Relaxed point defects in MgZnS2 (Pna21)

Each is one defect in a periodic cell, named by the atoms that it adds and removes. Nearby atoms may have rearranged, and its site needn't be the most stable one. Unless it was free, the lattice is the bulk crystal's, which may come from another functional.

P in place of one S atom (Mg16PS31Zn16, charge +3), loosely relaxed in r2SCAN:
64
Lattice="-6.774 -7.8424 6.3621 6.774 -7.8424 6.3621 -6.774 7.8424 6.3621" pbc="T T T"
Mg -0.784 -0.998 3.088
S -0.47 -4.85 5.507
S -0.588 -1.012 5.535
S -3.896 0.876 5.501
S -4.017 -2.948 5.672
Mg 3.78 -4.94 6.182
Zn 0.557 -2.94 6.298
Zn -2.824 -1.026 6.302
Mg -6.187 0.92 6.331
Mg -2.872 2.904 6.345
Zn -6.201 4.862 6.331
Mg 0.581 -6.879 6.368
Mg -2.743 -4.899 6.36
Zn -6.135 -2.861 6.598
P -7.689 -5.981 8.336
S 0.629 -3.065 8.644
S -2.8 -0.908 8.627
S 3.741 -8.884 8.691
S -2.902 -8.767 8.713
S 3.874 -5.189 8.679
S -6.288 4.955 8.663
S 0.508 -6.869 8.812
S -2.741 -4.898 8.815
S -6.133 1.121 8.764
S -2.838 2.884 8.823
S -6.105 -2.713 8.892
Mg -4.03 -10.752 9.524
Zn -0.483 -4.894 9.547
Mg -0.582 -1.153 9.473
Zn -3.947 0.903 9.5
Zn -7.254 3.007 9.54
Mg 2.795 -10.912 9.605
Mg -0.611 -8.893 9.571
Zn 2.664 -7.057 9.571
Mg -3.815 -2.857 9.622
Mg -7.345 -0.778 9.632
Zn -3.344 -6.835 9.763
Zn -6.903 -4.53 9.904
S -3.925 0.833 11.825
S -0.469 -4.885 11.868
S -0.656 -1.136 11.923
S -10.595 0.916 11.91
S -3.987 -10.694 11.95
S -0.59 -8.98 12.015
S -3.855 -6.92 11.958
S -10.746 -2.907 11.977
S -3.976 -2.941 12.028
S -7.387 -1.044 12.046
S -7.239 -4.86 12.108
Zn -9.601 -1.019 12.73
Zn -2.861 -1.023 12.725
S -0.484 -12.9 12.786
Zn -2.786 -8.861 12.758
Mg -6.142 -6.958 12.787
Mg -2.725 -4.884 12.76
Zn -6.155 -2.855 12.795
S -2.817 -8.807 15.079
S -6.249 -3.024 15.131
S -2.709 -4.971 15.184
Zn -7.379 -4.942 15.269
S -6.12 -6.857 15.362
Mg -3.896 -10.791 15.917
Zn -3.718 -6.874 15.943
Mg -6.182 -6.969 18.044

P in place of one S atom (Mg16PS31Zn16, charge +2, atomic moments summing to 0.5 μB), relaxed in r2SCAN:
64
Lattice="-6.774 -7.8424 6.3621 6.774 -7.8424 6.3621 -6.774 7.8424 6.3621" pbc="T T T"
Mg -0.695 -1.233 3.297
S -0.558 -4.833 5.58
S -4.014 -2.856 5.616
S -3.884 0.917 5.553
S -0.588 -1.018 5.671
Mg -6.104 -6.921 6.054
Mg -2.906 -4.927 6.19
Mg 0.613 -6.844 6.326
Mg 4.017 -4.917 6.384
Zn 0.568 -2.954 6.361
Zn -6.241 -2.868 6.364
Zn -2.843 -0.987 6.39
Mg -6.164 0.941 6.416
Mg -2.783 2.934 6.367
Zn -6.198 4.906 6.384
P -5.747 -6.152 8.558
S -3.872 -5.144 8.59
S -2.811 -8.904 8.669
S 3.93 -8.759 8.705
S 0.533 -2.986 8.713
S -6.442 -2.761 8.69
S -2.887 -0.997 8.725
S -6.203 4.838 8.725
S 0.669 -6.841 8.789
S 4.031 -4.971 8.834
S -2.73 2.829 8.809
S -6.123 1.094 8.851
Mg 2.803 -10.783 9.526
Mg -0.526 -8.844 9.544
Mg -3.921 -10.9 9.574
Zn 2.906 -6.869 9.592
Zn -7.316 -4.718 9.599
Mg -4.229 -2.815 9.591
Mg -0.609 -0.996 9.561
Mg -7.447 -0.794 9.604
Zn -3.888 0.953 9.564
Zn -7.313 2.949 9.583
Zn -3.745 -7.213 9.749
Zn 0.042 -4.913 9.743
S -10.582 0.842 11.769
S -0.462 -12.672 11.92
S -0.491 -4.869 11.924
S -7.267 -4.825 11.912
S -3.865 0.928 11.899
S -3.99 -10.772 12.005
S -0.627 -8.838 11.963
S -3.901 -6.948 11.957
S -10.772 -2.928 11.976
S -3.994 -2.891 11.995
S -0.614 -1.073 12.008
S -7.354 -1.023 12.031
Zn -2.82 -8.894 12.743
Mg -2.802 -4.878 12.713
Zn -9.587 -1.05 12.669
Zn -2.845 -0.983 12.72
Mg -6.215 -6.835 12.774
Zn -6.214 -2.929 12.756
S -2.899 -8.751 15.042
S -6.244 -3.011 15.081
S -6.176 -6.823 15.213
S -2.749 -4.929 15.155
Zn -3.923 -6.841 15.812
Mg -3.909 -10.773 15.889
Zn -7.305 -4.902 15.927

P in place of one S atom (Mg40PS79Zn40, charge -1), relaxed in r2SCAN:
160
Lattice="0 15.6848 0 6.774 7.8424 -12.7242 -13.5481 7.8424 -6.3621" pbc="T T T"
S -2.832 14.751 -16.74
S -6.286 20.568 -16.742
S -2.878 22.591 -16.74
S -6.277 28.351 -16.743
P -6.165 16.697 -16.638
S -2.729 18.577 -16.629
S -6.158 24.557 -16.642
S -2.773 26.42 -16.643
Mg -3.98 12.766 -15.934
Mg -7.365 14.717 -15.911
Mg -0.569 14.71 -15.917
Zn -4.012 16.67 -15.931
Zn -7.268 18.545 -15.931
Zn -0.529 18.631 -15.906
Mg -3.993 20.548 -15.937
Mg -7.365 22.56 -15.913
Mg -0.589 22.552 -15.918
Zn -3.927 24.509 -15.909
Zn -7.314 26.457 -15.903
Zn -0.547 26.464 -15.904
S -0.497 10.831 -13.56
S 2.888 16.617 -13.558
S -0.488 18.679 -13.558
S -3.888 24.462 -13.562
S 2.89 24.46 -13.562
S -7.278 26.511 -13.558
S -3.997 12.798 -13.47
S 2.786 12.792 -13.466
S -0.597 14.644 -13.461
S -3.841 16.616 -13.542
S -7.3 18.719 -13.54
S -3.996 20.646 -13.471
S 2.78 20.64 -13.467
S -7.39 22.508 -13.459
S -0.609 22.493 -13.464
S -7.405 14.618 -13.434
Mg -6.177 16.666 -12.852
Mg -2.794 10.8 -12.744
Mg 4.003 10.788 -12.714
Zn -6.227 12.744 -12.72
Zn 0.557 12.746 -12.725
Zn -9.62 14.699 -12.718
Zn -2.838 14.704 -12.724
Zn 3.937 14.699 -12.726
Mg 0.593 16.653 -12.737
Mg -9.572 18.64 -12.735
Mg -2.79 18.639 -12.744
Mg 3.984 18.639 -12.734
Zn -6.231 20.595 -12.725
Zn 0.553 20.589 -12.725
Zn -9.619 22.544 -12.728
Zn -2.844 22.542 -12.73
Zn 3.952 22.545 -12.72
Mg -6.181 24.499 -12.732
Mg 0.601 24.496 -12.733
Mg -9.57 26.482 -12.742
S 3.864 6.895 -10.384
S -6.266 12.686 -10.372
S 0.497 12.696 -10.38
S -2.885 14.749 -10.375
S -9.666 14.751 -10.37
S 3.885 14.761 -10.381
S -6.267 20.543 -10.375
S 0.498 20.532 -10.38
S -9.652 22.59 -10.387
S -2.878 22.6 -10.38
S 0.617 8.877 -10.283
S -9.543 10.732 -10.294
S -2.772 10.726 -10.288
S 3.98 10.755 -10.275
S -6.166 16.721 -10.345
S 0.607 16.72 -10.282
S -9.551 18.572 -10.277
S -2.779 18.574 -10.285
S 3.998 18.57 -10.282
S -6.16 24.563 -10.279
Zn 2.869 8.838 -9.556
Mg -3.975 12.728 -9.557
Mg 2.793 12.735 -9.557
Mg -7.357 14.727 -9.583
Mg -0.595 14.714 -9.56
Zn -3.955 16.669 -9.574
Zn -7.308 18.61 -9.566
Mg -3.977 20.579 -9.561
Mg 2.791 20.574 -9.557
Mg -7.364 22.558 -9.55
Mg -0.583 22.561 -9.561
Zn -10.697 24.509 -9.552
Zn -3.931 8.826 -9.541
Zn -7.323 10.779 -9.531
Zn -0.54 10.775 -9.545
Mg -10.75 12.726 -9.542
Zn -10.706 16.67 -9.534
Zn 2.838 16.671 -9.544
Zn -0.556 18.622 -9.545
Mg -10.75 20.577 -9.547
S -10.657 8.766 -7.232
S -3.894 8.774 -7.196
S 2.882 8.772 -7.199
S -7.291 10.829 -7.19
S -0.506 10.83 -7.2
S -10.667 16.616 -7.191
S -3.905 16.611 -7.219
S 2.878 16.619 -7.203
S -7.281 18.674 -7.209
S -0.513 18.673 -7.203
S 2.766 4.952 -7.105
S -0.615 6.809 -7.108
S -10.774 12.79 -7.096
S -3.999 12.792 -7.107
S 2.765 12.805 -7.104
S -7.39 14.647 -7.119
S -0.618 14.649 -7.109
S -10.777 20.642 -7.101
S -3.998 20.644 -7.109
S -7.385 22.492 -7.103
Zn 0.541 4.903 -6.368
Zn -2.843 6.859 -6.363
Mg -6.191 8.811 -6.368
Mg 0.596 8.81 -6.376
Mg -2.797 10.793 -6.372
Zn -6.235 12.745 -6.369
Zn 0.543 12.747 -6.365
Zn -9.621 14.694 -6.361
Zn -2.849 14.703 -6.372
Mg -12.96 16.649 -6.366
Mg -6.194 16.65 -6.382
Mg 0.586 16.654 -6.383
Mg -9.574 18.643 -6.372
Mg -2.81 18.629 -6.391
Zn -13.013 20.605 -6.354
Zn -6.232 20.589 -6.368
Mg -12.959 8.803 -6.348
Mg -9.592 10.772 -6.342
Zn -13.012 12.729 -6.346
Zn -9.624 22.555 -6.347
S -6.252 4.839 -4.022
S 0.51 4.853 -4.028
S -2.875 6.909 -4.017
S -6.246 12.705 -4.024
S 0.507 12.689 -4.024
S -2.884 14.762 -4.032
S -6.139 8.878 -3.918
S 0.614 8.875 -3.923
S -2.765 10.731 -3.922
S -6.163 16.717 -3.93
S 0.619 16.721 -3.939
S -2.777 18.563 -3.944
Zn -0.546 2.938 -3.194
Mg -3.964 4.881 -3.192
Mg -0.582 6.869 -3.19
Zn -3.919 8.826 -3.176
Zn -0.538 10.779 -3.173
Mg -3.962 12.74 -3.192
Mg -0.588 14.717 -3.215
Zn -3.935 16.67 -3.176
S -0.504 2.993 -0.873
S -0.5 10.828 -0.836
S -0.621 14.633 -0.787
S -0.611 6.808 -0.745

P in place of one S atom (Mg40PS79Zn40, charge +1), relaxed in r2SCAN:
160
Lattice="0 15.6848 0 6.774 7.8424 -12.7242 -13.5481 7.8424 -6.3621" pbc="T T T"
P -5.827 17.16 -16.828
S -3.875 18.254 -16.81
S -6.466 20.714 -16.769
S -2.823 14.593 -16.737
S -2.924 22.482 -16.719
S -6.221 28.405 -16.74
S -6.158 24.62 -16.644
S -2.742 26.306 -16.645
Mg -0.555 14.642 -15.861
Mg -7.214 14.747 -15.882
Zn -7.318 18.719 -15.892
Mg -4.239 20.586 -15.896
Mg -0.634 22.541 -15.878
Mg -7.462 22.708 -15.884
Zn -3.944 24.44 -15.89
Zn -0.522 26.42 -15.888
Zn -7.313 26.508 -15.885
Mg -3.94 28.279 -15.896
Zn 0.012 18.594 -15.709
Zn -4.043 16.152 -15.642
S 2.863 16.63 -13.56
S -0.498 10.817 -13.548
S 2.777 12.799 -13.458
S -7.351 14.676 -13.455
S -7.284 18.704 -13.541
S -0.501 18.669 -13.515
S -4.024 20.62 -13.465
S -3.905 24.431 -13.549
S 2.89 24.455 -13.547
S -7.268 26.54 -13.546
S -3.994 12.755 -13.445
S -0.613 14.627 -13.422
S -3.882 16.532 -13.421
S 2.779 20.655 -13.449
S -7.389 22.529 -13.447
S -0.628 22.482 -13.436
Mg -2.787 10.751 -12.718
Mg 3.984 10.797 -12.729
Zn 0.562 12.722 -12.703
Zn -6.216 12.753 -12.688
Zn -9.605 14.709 -12.723
Zn 3.919 14.711 -12.724
Mg 0.593 16.619 -12.681
Mg -6.209 16.69 -12.681
Mg -2.826 18.627 -12.734
Mg 3.978 18.641 -12.725
Mg -9.575 18.65 -12.724
Zn -6.259 20.616 -12.696
Zn 0.565 20.621 -12.676
Zn -9.624 22.545 -12.736
Zn -2.862 22.522 -12.705
Zn 3.954 22.557 -12.716
Mg -6.189 24.519 -12.695
Mg 0.598 24.486 -12.725
Mg -9.569 26.498 -12.743
Zn -2.821 14.606 -12.625
S 4.039 6.976 -10.367
S 0.51 12.674 -10.366
S -9.64 14.752 -10.381
S 3.824 14.801 -10.384
S -6.269 20.537 -10.361
S 0.549 20.549 -10.352
S -9.647 22.563 -10.404
S -2.881 22.586 -10.368
S 0.65 8.86 -10.278
S -9.552 10.737 -10.292
S -2.759 10.707 -10.27
S 4.01 10.734 -10.28
S -6.273 12.685 -10.342
S -2.877 14.724 -10.31
S 0.595 16.729 -10.251
S -9.541 18.557 -10.276
S -2.767 18.567 -10.29
S 4.014 18.606 -10.276
S -6.16 16.714 -10.245
S -6.172 24.576 -10.239
Mg -10.758 12.741 -9.569
Mg 2.806 12.739 -9.558
Mg -10.748 20.556 -9.557
Mg 2.865 20.642 -9.559
Mg -0.583 22.561 -9.55
Zn -10.692 24.487 -9.639
Zn -3.931 8.818 -9.533
Zn 2.876 8.835 -9.526
Zn -7.348 10.782 -9.497
Zn -0.526 10.755 -9.531
Mg -3.976 12.696 -9.526
Mg -7.362 14.71 -9.523
Mg -0.572 14.696 -9.528
Zn -10.7 16.659 -9.534
Zn -3.925 16.665 -9.528
Zn 2.823 16.718 -9.529
Zn -7.322 18.624 -9.524
Zn -0.544 18.641 -9.531
Mg -3.976 20.566 -9.548
Mg -7.367 22.554 -9.547
S -10.645 8.661 -7.314
S -3.903 8.774 -7.19
S 2.897 8.777 -7.188
S -0.504 10.826 -7.191
S -10.669 16.583 -7.189
S -3.891 16.608 -7.188
S 2.884 16.632 -7.191
S -7.271 18.665 -7.183
S -0.507 18.685 -7.197
S 2.785 4.977 -7.112
S -0.615 6.819 -7.105
S -7.391 10.825 -7.122
S -10.827 12.799 -7.114
S -4.018 12.775 -7.078
S 2.771 12.802 -7.109
S -7.402 14.633 -7.068
S -0.616 14.642 -7.086
S -10.773 20.588 -7.104
S -3.998 20.641 -7.103
S -7.385 22.471 -7.092
Mg -12.937 8.84 -6.573
Mg -9.758 10.719 -6.456
Zn 0.548 4.916 -6.381
Zn -2.844 6.858 -6.37
Mg -6.206 8.811 -6.407
Mg 0.602 8.811 -6.37
Mg -2.791 10.783 -6.361
Zn -6.249 12.724 -6.377
Zn 0.547 12.741 -6.361
Zn -13.064 12.796 -6.378
Zn -2.848 14.693 -6.365
Mg -6.183 16.641 -6.362
Mg -12.961 16.665 -6.37
Mg 0.584 16.657 -6.386
Mg -9.563 18.593 -6.371
Mg -2.8 18.636 -6.378
Zn -12.997 20.591 -6.367
Zn -6.218 20.578 -6.352
Zn -9.618 22.479 -6.382
Zn -9.638 14.668 -6.345
S -6.249 4.806 -4.005
S 0.51 4.861 -4.044
S -2.875 6.89 -4.024
S -6.265 12.693 -4.003
S 0.509 12.684 -4.017
S -2.87 14.767 -4.02
S -6.143 8.809 -3.931
S 0.624 8.883 -3.921
S -2.777 10.73 -3.907
S -6.163 16.667 -3.908
S 0.609 16.725 -3.939
S -2.778 18.553 -3.933
Zn -0.548 2.955 -3.22
Mg -3.958 4.868 -3.183
Mg -0.579 6.88 -3.213
Zn -3.871 8.796 -3.172
Zn -0.537 10.776 -3.17
Mg -3.933 12.765 -3.181
Mg -0.575 14.712 -3.214
Zn -3.933 16.664 -3.166
S -0.525 3.036 -0.887
S -0.646 6.856 -0.771
S -0.509 10.842 -0.828
S -0.606 14.644 -0.756

P in place of one S atom (Mg40PS79Zn40, atomic moments summing to 0.5 μB), relaxed in r2SCAN:
160
Lattice="0 15.6848 0 6.774 7.8424 -12.7242 -13.5481 7.8424 -6.3621" pbc="T T T"
S -6.264 28.377 -16.751
S -2.847 14.769 -16.726
S -6.282 20.509 -16.72
S -2.89 22.593 -16.731
P -6.1 16.815 -16.635
S -2.717 18.595 -16.637
S -6.162 24.557 -16.636
S -2.782 26.42 -16.637
Mg -7.448 14.661 -15.965
Mg -3.963 12.76 -15.916
Mg -0.567 14.713 -15.909
Zn -3.912 16.711 -15.896
Zn -0.509 18.628 -15.89
Mg -3.98 20.561 -15.911
Mg -7.362 22.545 -15.91
Mg -0.593 22.554 -15.915
Zn -3.933 24.513 -15.898
Zn -7.319 26.46 -15.901
Zn -0.552 26.468 -15.898
Zn -7.351 18.587 -15.809
S -0.507 10.835 -13.555
S 2.891 16.61 -13.554
S -3.891 24.461 -13.557
S 2.876 24.462 -13.559
S -7.276 26.53 -13.562
S -3.996 12.808 -13.463
S 2.781 12.789 -13.454
S -7.381 14.676 -13.507
S -0.601 14.65 -13.456
S -3.865 16.621 -13.538
S -7.308 18.71 -13.481
S -0.496 18.673 -13.55
S -4.005 20.641 -13.456
S 2.768 20.629 -13.466
S -7.386 22.506 -13.459
S -0.619 22.49 -13.462
Mg -2.799 10.8 -12.732
Mg 3.985 10.785 -12.708
Zn 0.549 12.747 -12.719
Zn -6.227 12.763 -12.736
Zn -9.616 14.71 -12.729
Zn -2.829 14.706 -12.714
Zn 3.934 14.695 -12.717
Mg -6.169 16.679 -12.742
Mg 0.598 16.652 -12.725
Mg -9.601 18.643 -12.703
Mg -2.789 18.642 -12.723
Mg 3.98 18.633 -12.732
Zn -6.23 20.617 -12.696
Zn 0.541 20.589 -12.725
Zn -9.615 22.544 -12.724
Zn -2.848 22.544 -12.724
Zn 3.911 22.539 -12.74
Mg -6.183 24.507 -12.732
Mg 0.582 24.496 -12.732
Mg -9.568 26.485 -12.734
S 3.832 6.921 -10.396
S -6.276 12.704 -10.39
S 0.492 12.697 -10.374
S -9.653 14.758 -10.382
S -2.884 14.76 -10.369
S 3.893 14.758 -10.372
S -6.267 20.542 -10.357
S 0.49 20.534 -10.38
S -9.648 22.592 -10.381
S -2.889 22.598 -10.377
S 0.593 8.881 -10.279
S -9.542 10.731 -10.283
S -2.784 10.731 -10.28
S 3.978 10.748 -10.256
S -6.166 16.723 -10.284
S 0.618 16.722 -10.274
S -9.556 18.575 -10.257
S -2.775 18.573 -10.272
S 4.002 18.578 -10.279
S -6.162 24.566 -10.281
Mg -3.982 12.738 -9.557
Mg 2.776 20.568 -9.552
Mg -0.597 22.558 -9.55
Zn -3.937 8.827 -9.536
Zn 2.815 8.856 -9.534
Zn -7.317 10.784 -9.539
Zn -0.558 10.783 -9.537
Mg -10.747 12.732 -9.547
Mg 2.782 12.745 -9.547
Mg -7.363 14.721 -9.546
Mg -0.592 14.72 -9.547
Zn -10.71 16.668 -9.532
Zn -3.941 16.673 -9.536
Zn 2.848 16.672 -9.536
Zn -7.322 18.624 -9.534
Zn -0.55 18.619 -9.534
Mg -10.751 20.583 -9.541
Mg -3.974 20.577 -9.544
Mg -7.36 22.564 -9.543
Zn -10.689 24.508 -9.547
S -10.65 8.761 -7.206
S -3.889 8.772 -7.194
S 2.872 8.777 -7.191
S -7.278 10.832 -7.198
S -0.509 10.831 -7.195
S -10.666 16.611 -7.19
S -3.898 16.619 -7.194
S 2.887 16.62 -7.195
S -7.281 18.676 -7.188
S -0.502 18.675 -7.193
S 2.776 4.961 -7.103
S -0.615 6.806 -7.099
S -10.778 12.793 -7.093
S -4.001 12.797 -7.105
S 2.767 12.807 -7.097
S -7.391 14.648 -7.094
S -0.615 14.651 -7.094
S -10.77 20.644 -7.093
S -3.997 20.639 -7.096
S -7.379 22.494 -7.095
Mg -12.97 8.708 -6.455
Zn 0.544 4.905 -6.359
Zn -2.843 6.857 -6.358
Mg -6.181 8.814 -6.364
Mg 0.581 8.809 -6.363
Mg -9.571 10.79 -6.362
Mg -2.8 10.795 -6.369
Zn -6.23 12.745 -6.362
Zn 0.542 12.745 -6.364
Zn -9.621 14.696 -6.352
Zn -2.851 14.703 -6.368
Mg -12.957 16.634 -6.363
Mg -6.189 16.654 -6.365
Mg 0.593 16.655 -6.369
Mg -9.574 18.636 -6.365
Mg -2.796 18.635 -6.367
Zn -13.001 20.57 -6.374
Zn -6.227 20.59 -6.36
Zn -13.007 12.722 -6.339
Zn -9.602 22.541 -6.34
S -6.259 4.843 -4.015
S 0.507 4.841 -4.013
S -2.877 6.909 -4.012
S -6.254 12.702 -4.018
S 0.509 12.68 -4.02
S -2.894 14.76 -4.026
S -6.14 8.878 -3.913
S 0.611 8.867 -3.911
S -2.768 10.73 -3.917
S -6.17 16.721 -3.914
S 0.621 16.714 -3.914
S -2.77 18.566 -3.916
Zn -0.546 2.93 -3.167
Mg -3.969 4.885 -3.183
Mg -0.587 6.86 -3.18
Zn -3.918 8.825 -3.172
Zn -0.544 10.773 -3.172
Mg -3.969 12.736 -3.192
Mg -0.598 14.702 -3.233
Zn -3.942 16.673 -3.175
S -0.494 2.956 -0.818
S -0.5 10.81 -0.831
S -0.652 14.583 -0.788
S -0.61 6.786 -0.726
